Relaxed crystal structures

TaNi3 (Pmmn), relaxed in r2SCAN:
{"group": "Pmmn", "origin": 2, "cell": {"a": 4.206, "b": 5.06, "c": 4.506}, "sites": [["Ta", "2a", 0.25, 0.25, 0.1506], ["Ni", "2b", 0.25, 0.75, 0.1817], ["Ni", "4e", 0.25, 0.0006, 0.6582]]}

ZrAu3 (Pmmn), relaxed in r2SCAN:
{"group": "Pmmn", "origin": 2, "cell": {"a": 4.841, "b": 6.129, "c": 4.923}, "sites": [["Zr", "2a", 0.25, 0.25, 0.1612], ["Au", "2b", 0.25, 0.75, 0.16], ["Au", "4e", 0.25, 0.5032, 0.6646]]}

HoAu3 (Pmmn), relaxed in r2SCAN:
{"group": "Pmmn", "origin": 2, "cell": {"a": 4.994, "b": 6.124, "c": 5.097}, "sites": [["Ho", "2a", 0.25, 0.25, 0.1559], ["Au", "2b", 0.25, 0.75, 0.1655], ["Au", "4e", 0.25, -0.0066, 0.6613]]}
